Relaxed crystal structures

Pd2CuBe (Fm-3m), relaxed in PBEsol:
{"group": "Fm-3m", "cell": {"a": 5.784}, "sites": [["Cu", "4a", 0, 0, 0], ["Be", "4b", 0.5, 0.5, 0.5], ["Pd", "8c", 0.25, 0.25, 0.25]]}

MgPd2Cu (Fm-3m), relaxed in r2SCAN:
{"group": "Fm-3m", "cell": {"a": 6.104}, "sites": [["Cu", "4a", 0, 0, 0], ["Mg", "4b", 0.5, 0.5, 0.5], ["Pd", "8c", 0.25, 0.25, 0.25]]}

Pt2CuZn (Fm-3m), relaxed in PBEsol:
{"group": "Fm-3m", "cell": {"a": 6}, "sites": [["Cu", "4a", 0, 0, 0], ["Zn", "4b", 0.5, 0.5, 0.5], ["Pt", "8c", 0.25, 0.25, 0.25]]}

RhPdCuGa (F-43m), relaxed in PBEsol:
{"group": "F-43m", "cell": {"a": 5.948}, "sites": [["Cu", "4a", 0, 0, 0], ["Ga", "4b", 0.5, 0.5, 0.5], ["Pd", "4c", 0.25, 0.25, 0.25], ["Rh", "4d", 0.75, 0.75, 0.75]]}
